Relaxed structures from a DFT study of a Ga dangling bond (backed by three N) near the interface of SiO2 on the polar faces of Al0.25Ga0.75N

They can include metastable forms and reference structures, such as a clean host or a free molecule. Learned potentials proposed many of the starting structures, and made any amorphous part.

A reaction's end (Al20Ga59H7N75O73Si33, charge +1), relaxed in r2SCAN:
267
Lattice="11.4786 0 0 -0.4415 11.4701 0 0.8757 -0.6175 24.9292" pbc="T T T"
N 2.276 8.819 0.442
N 8.47 7.156 0.49
N 4.599 11.038 0.577
N 9.379 4.136 0.674
N 6.219 4.872 0.74
N 3.273 5.696 0.707
N 0.137 6.426 0.688
N 5.399 7.909 0.675
N 1.01 3.373 0.84
N 10.729 9.539 0.836
N 7.756 10.301 0.837
N 1.853 0.394 0.862
N 10.35 1.116 0.926
N 7.199 1.882 0.862
N 4.107 2.674 0.949
Ga 8.007 5.384 1.243
Ga 1.897 7.008 1.249
Ga 10.268 7.688 1.218
Ga 4.071 9.276 1.202
Ga 6.766 0.062 1.337
Ga 3.718 0.825 1.293
Ga 11.131 4.679 1.321
Ga 7.193 8.493 1.295
Al 1.025 10.044 1.268
Al 0.57 1.636 1.45
Ga 8.987 2.372 1.392
Ga 2.762 3.954 1.413
Al 4.996 6.151 1.363
Al 9.46 10.834 1.416
Ga 5.885 3.148 1.49
N 8.008 5.424 3.235
N 1.947 6.985 3.243
N 10.249 7.694 3.2
N 7.133 8.459 3.246
N 4.081 9.201 3.212
N 1.075 9.959 3.191
N 6.746 0.064 3.294
N 3.699 0.83 3.278
N 0.601 1.622 3.317
N 8.945 2.383 3.339
N 11.144 4.667 3.272
N 4.98 6.193 3.269
N 9.417 10.771 3.294
N 5.881 3.182 3.407
N 2.783 3.972 3.353
Al 5.398 7.962 3.847
Ga 10.752 9.476 3.837
Ga 1.923 0.303 3.86
Ga 10.294 1.099 3.905
Ga 7.182 1.85 3.95
Ga 4.094 2.628 3.931
Ga 1.005 3.415 3.929
Ga 9.366 4.187 3.906
Al 6.293 4.952 3.907
Al 3.236 5.723 3.893
Ga 0.138 6.457 3.856
Ga 8.488 7.198 3.873
Al 2.355 8.732 3.86
Ga 7.635 10.248 3.893
Ga 4.545 10.995 3.899
N 1.907 0.31 5.819
N 10.283 1.085 5.846
N 6.297 4.946 5.81
N 3.205 5.724 5.804
N 0.157 6.423 5.84
N 8.493 7.219 5.832
N 5.387 7.995 5.764
N 2.375 8.702 5.792
N 10.739 9.481 5.79
N 7.162 1.814 5.894
N 4.086 2.619 5.887
N 0.968 3.421 5.868
N 9.415 4.188 5.86
N 7.593 10.279 5.857
N 4.567 10.978 5.88
Ga 0.577 1.6 6.434
Ga 8.952 2.375 6.434
Ga 2.752 3.93 6.443
Al 11.153 4.67 6.436
Al 1.897 6.949 6.404
Ga 10.272 7.712 6.434
Al 4.109 9.217 6.421
Ga 1.021 9.987 6.413
Ga 9.4 10.752 6.419
Al 6.741 0.059 6.453
Ga 3.67 0.81 6.456
Ga 5.872 3.161 6.47
Ga 8.056 5.438 6.495
Ga 4.981 6.22 6.482
Ga 7.147 8.477 6.474
N 11.153 4.634 8.328
N 1.9 6.918 8.316
N 4.142 9.18 8.342
N 6.738 0.077 8.357
N 0.6 1.554 8.383
N 8.944 2.361 8.362
N 5.839 3.2 8.444
N 2.784 3.88 8.397
N 10.241 7.733 8.388
N 7.1 8.449 8.449
N 1.023 10.033 8.382
N 9.405 10.736 8.363
N 3.634 0.843 8.452
N 8.013 5.417 8.454
N 5.028 6.213 8.49
Ga 10.266 1.07 8.947
Al 4.097 2.647 8.918
Ga 0.083 6.43 8.925
Ga 2.345 8.716 8.896
Al 1.873 0.309 8.951
Ga 7.185 1.874 8.995
Ga 0.995 3.358 9.011
Ga 9.386 4.14 9.008
Ga 3.246 5.652 9.02
Ga 10.731 9.496 9.042
Ga 7.632 10.246 8.978
Ga 4.554 10.973 8.959
Al 6.304 4.937 9.106
Ga 8.483 7.211 9.089
Al 5.392 7.97 9.136
N 4.086 2.644 10.797
N 2.322 8.639 10.843
N 1.877 0.308 10.896
N 10.255 1.088 10.856
N 9.405 4.077 10.928
N 11.593 6.452 10.851
N 7.654 10.265 10.901
N 7.231 1.877 10.964
N 0.968 3.267 10.974
N 3.174 5.667 11.037
N 8.499 7.222 11.037
N 10.768 9.537 11.049
N 4.509 10.953 10.972
N 6.306 4.923 11.075
N 5.307 8.04 11.136
Ga 3.669 0.847 11.152
Al 1.835 6.903 11.181
Ga 6.759 0.072 11.495
Al 0.499 1.497 11.523
Ga 5.852 3.089 11.482
Ga 11.168 4.643 11.521
Ga 1.11 9.98 11.518
Ga 9.393 10.805 11.526
Al 9.002 2.342 11.551
Ga 2.707 3.844 11.613
Ga 8.16 5.395 11.678
Ga 10.291 7.707 11.73
Ga 7.182 8.517 11.674
Al 3.903 9.28 11.665
Ga 4.96 6.189 11.804
O 11.71 0.918 13.146
H 2.881 3.59 13.139
O 2.712 9.698 13.104
O 9.327 2.147 13.243
O 5.09 2.314 13.217
H 4.178 2.699 13.152
H 10.514 7.834 13.241
O 6.912 0.003 13.281
O 11.439 5.121 13.251
O 8.756 5.31 13.385
O 7.458 8.954 13.433
O 5.013 5.992 13.628
O 9.062 11.052 13.716
Si 10.308 1.084 13.95
Si 7.468 10.448 14.02
Si 10.145 5.261 14.202
O 3.472 7.784 14.68
Si 3.06 9.335 14.703
Si 5.359 2.437 14.896
O 6.554 3.518 14.892
O 4.354 10.257 14.938
Si 4.224 6.38 14.986
O 10.213 4.019 15.233
O 3.014 5.303 15.235
O 10.203 6.571 15.195
O 3.857 2.834 15.306
O 10.679 1.477 15.473
O 6.933 10.499 15.554
O 5.767 1.115 15.67
O 1.227 3.251 15.666
O 1.919 9.544 15.828
Si 2.717 3.847 15.883
Si 5.417 10.983 15.911
Si 11.134 2.963 16.008
O 7.885 5.646 15.972
Si 7.287 4.144 16.201
O 5.144 6.541 16.347
Si 9.082 6.731 16.336
O 8.735 8.322 16.531
O 10.979 9.738 16.689
O 8.271 3.036 16.826
Si 1.022 9.432 17.194
O 6.061 4.29 17.262
O 2.969 3.919 17.445
Si 9.533 9.46 17.389
O 4.959 10.61 17.399
O 10.753 3.07 17.59
Si 5.682 5.798 17.726
O 8.649 10.799 17.664
O 9.589 6.262 17.801
O 1.103 7.97 17.938
Si 9.216 3.002 18.154
O 1.519 10.567 18.263
O 7.018 6.33 18.527
Si 3.193 4.699 18.82
O 4.464 5.711 18.771
O 9.927 8.961 18.883
Si 5.442 -0.393 18.953
Si 8.544 0.096 19.014
O 9.018 1.633 18.961
Si 8.535 5.843 18.966
O 4.538 0.947 19.131
O 8.731 4.232 19.108
O 1.896 5.619 19.076
O 6.963 0.038 19.201
Si 1.423 7.142 19.326
Si 1.747 -0.307 19.774
O 3.483 3.494 19.838
O 4.529 9.785 19.829
O 2.13 1.258 19.928
O 2.635 7.93 20.036
Si 3.622 1.907 20.09
Si 10.016 9.882 20.227
O 11.256 10.908 20.2
O 8.956 6.566 20.337
O 11.623 6.945 20.317
O 8.712 10.815 20.315
Si 3.328 9.197 20.756
O 2.237 10.391 20.848
Si 10.242 7.176 21.113
O 10.113 8.769 21.373
O 4.332 1.904 21.534
O 5.791 -0.256 22.075
O 3.665 8.713 22.277
Si 5.24 1.147 22.608
O 10.144 6.473 22.603
O 6.156 8.617 23.144
O 5.344 4.174 23.218
O 1.574 7.287 23.209
O 11.475 4.246 23.274
O 2.742 4.678 23.328
O 6.433 1.92 23.396
O 10.173 1.895 23.373
O 8.771 4.098 23.369
O 7.395 6.236 23.387
O 1.534 0.867 23.489
O 4.666 6.594 23.524
Si 2.69 8.372 23.549
Ga 6.003 10.352 23.512
O 8.187 -0.576 23.563
O 8.723 8.313 23.56
O 10.324 10.336 23.635
O 4.119 0.611 23.735
Ga 7.01 3.706 23.72
Ga 1.179 5.553 23.658
Si 8.95 6.728 23.679
O 1.956 9.838 23.68
Si 10.195 3.442 23.783
Si 4.191 5.057 23.83
Si 6.14 7.216 23.823
Ga 11.266 0.582 23.872
Si 2.693 -0.078 24.026
Si 8.846 9.84 23.994
H 1.916 2.741 24.744
H 11.552 9.017 24.744
H 8.033 1.237 24.766
H 5.084 2.104 24.865

A reaction's end (Al20Ga59H7N75O73Si33, charge +1), relaxed in r2SCAN:
267
Lattice="11.4786 0 0 -0.4415 11.4701 0 0.8757 -0.6175 24.9292" pbc="T T T"
N 8.49 7.165 0.487
N 2.294 8.826 0.451
N 4.621 11.05 0.588
N 9.399 4.145 0.69
N 3.289 5.706 0.729
N 0.156 6.435 0.711
N 5.417 7.92 0.689
N 6.236 4.883 0.753
N 10.75 9.553 0.847
N 7.781 10.311 0.841
N 1.875 0.404 0.873
N 10.37 1.122 0.933
N 7.22 1.893 0.871
N 1.03 3.384 0.856
N 4.128 2.688 0.961
Ga 8.026 5.397 1.25
Ga 10.287 7.702 1.228
Ga 4.09 9.289 1.213
Ga 6.79 0.072 1.345
Ga 3.742 0.837 1.304
Ga 11.149 4.689 1.34
Ga 1.916 7.022 1.268
Ga 7.216 8.503 1.301
Al 1.048 10.055 1.28
Ga 9.009 2.38 1.403
Ga 2.781 3.965 1.433
Al 5.015 6.164 1.379
Al 9.481 10.844 1.433
Al 0.589 1.646 1.459
Ga 5.906 3.159 1.502
N 8.031 5.444 3.245
N 10.27 7.716 3.214
N 4.103 9.221 3.224
N 1.098 9.977 3.203
N 6.772 0.081 3.302
N 3.724 0.849 3.289
N 0.623 1.639 3.328
N 11.166 4.684 3.293
N 5.002 6.213 3.285
N 1.969 7.008 3.264
N 7.156 8.478 3.257
N 9.441 10.788 3.311
N 8.97 2.399 3.352
N 5.905 3.199 3.42
N 2.804 3.992 3.373
Ga 1.947 0.321 3.87
Ga 10.319 1.117 3.923
Ga 4.118 2.647 3.945
Ga 1.026 3.43 3.947
Ga 9.385 4.204 3.918
Al 6.317 4.971 3.917
Al 3.258 5.744 3.909
Ga 0.159 6.479 3.868
Ga 8.511 7.218 3.888
Al 5.421 7.985 3.86
Al 2.379 8.757 3.878
Ga 10.778 9.496 3.857
Ga 7.658 10.267 3.91
Ga 4.571 11.014 3.911
Ga 7.206 1.865 3.962
N 1.936 0.336 5.825
N 6.323 4.971 5.82
N 3.228 5.754 5.825
N 8.519 7.245 5.85
N 5.412 8.026 5.78
N 2.401 8.738 5.814
N 10.772 9.51 5.812
N 10.313 1.108 5.864
N 7.187 1.835 5.906
N 4.11 2.648 5.899
N 0.991 3.441 5.891
N 9.435 4.212 5.873
N 0.18 6.451 5.853
N 7.619 10.306 5.875
N 4.596 11.005 5.888
Ga 8.977 2.394 6.447
Al 11.173 4.699 6.439
Al 1.918 6.987 6.412
Al 4.139 9.253 6.447
Ga 1.051 10.028 6.448
Ga 9.427 10.775 6.441
Al 6.763 0.084 6.478
Ga 3.697 0.833 6.469
Ga 0.61 1.612 6.457
Ga 5.9 3.185 6.48
Ga 2.777 3.956 6.451
Ga 8.078 5.464 6.511
Ga 5.014 6.249 6.489
Ga 10.298 7.744 6.453
Ga 7.173 8.506 6.491
N 11.17 4.673 8.333
N 1.919 6.97 8.326
N 6.76 0.106 8.383
N 3.672 0.882 8.439
N 0.642 1.567 8.413
N 8.975 2.382 8.374
N 5.866 3.228 8.449
N 2.804 3.92 8.422
N 10.273 7.773 8.409
N 4.177 9.229 8.371
N 1.063 10.095 8.424
N 9.436 10.762 8.386
N 8.031 5.447 8.473
N 5.063 6.249 8.502
N 7.13 8.481 8.466
Al 4.129 2.661 8.913
Ga 0.107 6.467 8.936
Ga 2.378 8.77 8.916
Al 1.955 0.364 9.041
Ga 10.298 1.093 8.968
Ga 7.209 1.906 9.018
Ga 0.99 3.38 8.98
Ga 9.403 4.163 9.008
Ga 3.274 5.719 8.979
Ga 7.658 10.28 8.999
Ga 4.564 11.038 9.022
Al 6.322 4.952 9.132
Ga 8.511 7.245 9.103
Ga 10.775 9.538 9.076
Al 5.424 8.011 9.152
N 4.094 2.717 10.784
N 10.296 1.114 10.877
N 9.432 4.098 10.924
N 0.145 6.484 10.867
N 2.361 8.688 10.859
N 7.692 10.29 10.922
N 1.991 0.39 11
N 7.254 1.916 10.975
N 0.974 3.301 10.973
N 3.199 5.734 11.025
N 4.537 11.02 11.021
N 6.319 4.933 11.108
N 8.532 7.25 11.051
N 10.828 9.581 11.086
Al 1.857 6.968 11.185
N 5.338 8.073 11.162
Ga 2.732 3.914 11.289
Ga 6.799 0.111 11.522
Ga 3.801 0.975 11.514
Ga 11.172 4.685 11.517
Ga 9.427 10.829 11.549
Al 0.539 1.515 11.555
Al 9.022 2.365 11.561
Ga 5.847 3.087 11.595
Ga 1.177 10.049 11.592
Ga 8.176 5.414 11.662
Ga 10.322 7.749 11.749
Ga 7.218 8.548 11.697
Al 3.94 9.336 11.669
Ga 4.996 6.22 11.82
O 5.04 2.01 13.028
O 2.664 9.773 13.106
O 11.725 0.969 13.185
H 2.135 4.037 13.223
O 6.95 -0.021 13.297
O 9.321 2.141 13.253
H 2.814 3.687 13.3
O 11.479 5.082 13.267
H 10.556 7.829 13.261
O 8.79 5.276 13.353
O 7.502 8.94 13.466
O 4.914 5.925 13.63
O 9.089 11.045 13.739
Si 10.303 1.087 13.968
Si 7.492 10.437 14.053
Si 10.16 5.226 14.195
Si 5.214 2.3 14.643
O 3.303 7.707 14.556
O 6.42 3.408 14.742
Si 3.011 9.288 14.675
O 4.401 10.058 14.892
Si 4.116 6.356 14.973
O 3.734 2.814 15.082
O 10.195 3.985 15.219
O 10.168 6.536 15.181
O 2.937 5.268 15.305
O 10.642 1.448 15.504
O 5.559 1.038 15.568
O 6.909 10.517 15.572
O 1.176 3.223 15.721
O 1.91 9.528 15.827
Si 2.694 3.768 15.885
O 7.794 5.591 15.851
Si 5.355 10.936 15.864
Si 11.081 2.937 16.037
Si 7.153 4.083 16.042
O 5.038 6.599 16.32
Si 8.992 6.662 16.275
O 8.676 8.259 16.493
O 10.947 9.659 16.644
O 8.151 3.012 16.727
O 5.934 4.29 17.096
Si 0.987 9.388 17.176
Si 9.497 9.388 17.343
O 4.85 10.581 17.345
O 3.031 3.745 17.432
O 10.627 3.054 17.593
Si 5.6 5.777 17.648
O 8.631 10.737 17.615
O 9.488 6.164 17.734
O 1.086 7.926 17.913
Si 9.064 2.961 18.081
O 1.462 10.531 18.243
O 6.936 6.292 18.455
O 4.412 5.636 18.723
Si 3.157 4.608 18.78
O 9.891 8.899 18.841
Si 5.366 -0.456 18.908
Si 8.478 0.023 18.948
O 8.87 1.579 18.868
Si 8.438 5.782 18.913
O 1.846 5.535 18.961
O 6.904 -0.095 19.139
O 4.502 0.906 19.127
O 8.568 4.166 19.059
Si 1.389 7.057 19.279
Si 1.694 -0.371 19.767
O 4.444 9.729 19.789
O 3.408 3.444 19.855
O 2.108 1.18 19.965
O 2.608 7.807 20.025
Si 3.591 1.856 20.099
Si 9.964 9.832 20.18
O 11.194 10.871 20.167
O 8.906 6.501 20.275
O 11.58 6.866 20.264
O 8.661 10.767 20.258
Si 3.27 9.106 20.726
O 2.145 10.266 20.825
Si 10.193 7.116 21.053
O 10.064 8.71 21.319
O 4.335 1.882 21.526
O 5.795 -0.266 22.079
O 3.647 8.659 22.249
Si 5.255 1.144 22.605
O 10.102 6.443 22.557
O 5.348 4.166 23.243
O 1.556 7.301 23.241
O 6.152 8.623 23.158
O 11.481 4.266 23.288
O 6.452 1.92 23.383
O 10.198 1.903 23.387
O 8.781 4.095 23.388
O 2.752 4.686 23.351
O 7.398 6.24 23.397
O 1.555 0.872 23.501
O 4.678 6.594 23.542
Ga 6.023 10.361 23.52
O 8.208 -0.573 23.567
O 8.74 8.317 23.564
Si 2.699 8.37 23.552
O 10.345 10.337 23.62
O 4.141 0.627 23.748
Ga 7.02 3.704 23.73
Ga 1.191 5.561 23.681
Si 8.957 6.729 23.672
O 1.999 9.85 23.682
Si 10.21 3.449 23.799
Si 6.149 7.222 23.838
Ga 11.287 0.582 23.877
Si 4.203 5.06 23.852
Si 2.719 -0.068 24.039
Si 8.87 9.845 23.995
H 8.056 1.25 24.774
H 1.937 2.757 24.759
H 11.572 9.03 24.754
H 5.096 2.119 24.876

A reaction's end (Al20Ga59H7N75O73Si33, charge +1), relaxed in HSE06:
267
Lattice="11.4786 0 0 -0.4415 11.4701 0 0.8757 -0.6175 24.9292" pbc="T T T"
N 8.48 7.178 0.496
N 2.286 8.835 0.452
N 4.605 11.059 0.591
N 9.387 4.156 0.686
N 6.226 4.891 0.748
N 3.281 5.713 0.72
N 0.148 6.442 0.708
N 5.409 7.929 0.69
N 10.741 9.56 0.846
N 7.765 10.316 0.847
N 1.865 0.411 0.873
N 10.355 1.134 0.935
N 7.206 1.902 0.871
N 1.019 3.391 0.853
N 4.117 2.693 0.961
Ga 8.014 5.405 1.248
Ga 10.28 7.71 1.231
Ga 4.079 9.295 1.214
Ga 6.776 0.082 1.346
Ga 3.728 0.845 1.312
Ga 11.138 4.696 1.336
Ga 1.907 7.028 1.265
Ga 7.203 8.509 1.306
Al 1.037 10.062 1.28
Ga 8.993 2.393 1.402
Ga 2.771 3.972 1.425
Al 5.004 6.17 1.374
Al 9.47 10.853 1.428
Al 0.576 1.653 1.457
Ga 5.893 3.168 1.5
N 8.015 5.448 3.237
N 10.256 7.717 3.21
N 4.087 9.224 3.218
N 1.084 9.981 3.2
N 6.753 0.088 3.298
N 3.707 0.854 3.287
N 0.609 1.644 3.321
N 8.953 2.407 3.346
N 11.15 4.691 3.283
N 4.987 6.216 3.276
N 1.954 7.011 3.253
N 7.14 8.481 3.253
N 9.424 10.793 3.303
N 5.89 3.205 3.412
N 2.79 3.998 3.361
Ga 10.761 9.499 3.846
Ga 1.931 0.327 3.865
Ga 10.302 1.124 3.909
Ga 4.103 2.655 3.937
Ga 1.011 3.439 3.934
Ga 9.372 4.21 3.913
Al 6.301 4.975 3.912
Al 3.243 5.749 3.903
Ga 0.147 6.48 3.863
Ga 8.492 7.219 3.88
Al 5.404 7.985 3.854
Al 2.365 8.755 3.872
Ga 7.639 10.272 3.897
Ga 4.554 11.018 3.905
Ga 7.19 1.873 3.957
N 1.915 0.339 5.818
N 10.291 1.114 5.847
N 6.304 4.971 5.811
N 3.212 5.755 5.812
N 0.166 6.45 5.843
N 8.497 7.241 5.835
N 5.393 8.021 5.768
N 2.38 8.734 5.806
N 10.747 9.509 5.798
N 7.168 1.84 5.895
N 4.093 2.648 5.882
N 0.975 3.446 5.868
N 9.42 4.215 5.862
N 7.596 10.305 5.857
N 4.573 11.006 5.875
Ga 0.586 1.627 6.438
Ga 8.958 2.4 6.437
Ga 2.759 3.956 6.439
Al 11.16 4.695 6.435
Al 1.904 6.978 6.412
Ga 10.276 7.736 6.428
Al 4.122 9.249 6.426
Ga 1.029 10.026 6.422
Ga 9.4 10.783 6.414
Al 6.743 0.086 6.458
Ga 3.679 0.84 6.456
Ga 5.875 3.186 6.473
Ga 8.059 5.46 6.501
Ga 4.992 6.245 6.485
Ga 7.152 8.504 6.473
N 11.159 4.664 8.323
N 1.905 6.958 8.332
N 4.156 9.222 8.344
N 6.734 0.106 8.356
N 3.646 0.881 8.425
N 0.611 1.587 8.385
N 8.952 2.389 8.361
N 5.842 3.225 8.436
N 2.788 3.914 8.384
N 10.241 7.755 8.378
N 7.108 8.476 8.444
N 1.028 10.083 8.399
N 9.398 10.773 8.353
N 8.015 5.435 8.46
N 5.042 6.239 8.49
Ga 10.276 1.102 8.94
Al 4.098 2.676 8.921
Ga 0.081 6.456 8.914
Ga 2.363 8.765 8.88
Al 1.908 0.372 8.965
Ga 7.186 1.904 8.998
Ga 1.005 3.392 9.009
Ga 9.396 4.163 9.007
Ga 3.261 5.676 9.005
Ga 10.715 9.525 9.003
Ga 7.623 10.279 8.971
Ga 4.545 11.026 8.984
Al 6.305 4.945 9.122
Ga 8.481 7.231 9.081
Al 5.402 8.002 9.129
N 10.27 1.114 10.849
N 4.068 2.704 10.778
N 0.124 6.486 10.845
N 2.326 8.708 10.839
N 1.92 0.377 10.921
N 7.24 1.907 10.946
N 9.431 4.106 10.929
N 7.647 10.289 10.89
N 0.974 3.311 10.962
N 3.181 5.721 11.008
N 8.503 7.234 11.027
N 10.741 9.561 11.003
N 4.503 11.005 10.98
N 6.306 4.926 11.099
Al 1.849 6.96 11.102
N 5.319 8.067 11.128
Ga 3.725 0.943 11.323
Ga 1.063 10.041 11.352
Ga 6.757 0.116 11.501
Al 0.509 1.547 11.513
Al 9 2.366 11.528
Ga 11.195 4.681 11.524
Ga 9.379 10.834 11.494
Ga 5.818 3.073 11.572
Ga 2.729 3.878 11.618
Ga 8.163 5.405 11.662
Ga 10.291 7.734 11.708
Ga 7.194 8.54 11.657
Al 3.926 9.322 11.674
Ga 4.96 6.213 11.75
O 11.711 0.994 13.144
O 5.199 2.094 13.068
O 9.295 2.144 13.226
H 2.775 3.772 13.151
H 10.525 7.854 13.224
O 2.894 9.601 13.171
O 6.905 -0.109 13.268
O 11.49 5.161 13.28
O 8.796 5.289 13.364
O 7.528 8.906 13.427
O 4.927 6.043 13.618
O 9.081 11.046 13.648
Si 10.289 1.087 13.907
Si 7.508 10.403 13.998
Si 10.162 5.249 14.198
H 2.119 5.423 14.571
Si 5.332 2.293 14.66
Si 3.093 9.263 14.761
O 6.471 3.443 14.875
O 3.277 7.653 14.87
Si 4.225 6.378 14.995
O 4.482 9.975 15.087
O 3.842 2.752 15.169
O 10.271 3.993 15.212
O 2.862 5.2 15.158
O 10.172 6.536 15.214
O 10.618 1.425 15.457
O 7.017 10.504 15.543
O 5.669 1.011 15.563
O 1.214 3.11 15.732
O 1.899 9.579 15.814
Si 2.719 3.611 15.873
Si 5.483 10.927 15.913
Si 11.086 2.884 16.013
O 7.838 5.562 15.957
Si 7.234 4.045 16.167
Si 9.03 6.654 16.337
O 5.063 6.363 16.372
O 8.691 8.241 16.565
O 10.932 9.682 16.685
O 8.264 2.972 16.785
Si 0.991 9.422 17.169
O 6.074 4.19 17.298
O 3.105 3.942 17.353
Si 9.495 9.39 17.403
O 5.084 10.628 17.433
O 10.716 3.006 17.588
O 8.596 10.711 17.71
Si 5.687 5.679 17.769
O 9.56 6.164 17.784
O 1.105 7.961 17.919
Si 9.174 2.931 18.138
O 1.472 10.562 18.232
O 7.011 6.263 18.533
Si 3.188 4.654 18.793
O 4.484 5.627 18.828
O 8.997 1.564 18.945
O 9.919 8.9 18.889
Si 5.458 -0.42 18.987
O 1.888 5.583 18.959
Si 8.528 5.762 18.966
Si 8.524 0.032 19.056
O 4.519 0.9 19.139
O 8.691 4.15 19.101
O 6.957 0.016 19.328
Si 1.423 7.101 19.286
Si 1.723 -0.364 19.761
O 3.385 3.42 19.78
O 4.514 9.744 19.823
O 2.121 1.187 19.962
O 2.66 7.842 20.002
Si 3.603 1.853 20.094
Si 10.014 9.826 20.226
O 11.235 10.867 20.184
O 8.98 6.49 20.321
O 11.639 6.882 20.294
O 8.714 10.755 20.343
Si 3.318 9.126 20.734
O 2.195 10.284 20.802
Si 10.257 7.119 21.099
O 10.139 8.709 21.361
O 4.346 1.921 21.515
O 5.77 -0.242 22.109
O 3.651 8.666 22.256
Si 5.237 1.174 22.616
O 10.133 6.46 22.601
O 5.356 4.208 23.224
O 1.566 7.308 23.245
O 6.152 8.636 23.167
O 11.482 4.27 23.293
O 2.758 4.707 23.339
O 10.191 1.921 23.384
O 6.429 1.95 23.39
O 8.779 4.113 23.387
O 7.401 6.26 23.401
O 1.535 0.871 23.511
O 4.676 6.617 23.55
Ga 6.009 10.372 23.533
O 8.193 -0.565 23.583
O 8.735 8.33 23.562
Si 2.701 8.378 23.561
O 10.324 10.351 23.643
O 4.11 0.67 23.743
Ga 7.016 3.728 23.729
Ga 1.193 5.568 23.684
Si 8.957 6.746 23.687
O 2.01 9.863 23.678
Si 10.204 3.464 23.799
Si 4.204 5.081 23.847
Si 6.149 7.236 23.843
Ga 11.268 0.595 23.883
Si 2.707 -0.056 24.044
Si 8.852 9.853 24.009
H 8.043 1.256 24.777
H 1.922 2.753 24.759
H 11.563 9.042 24.756
H 5.088 2.115 24.878
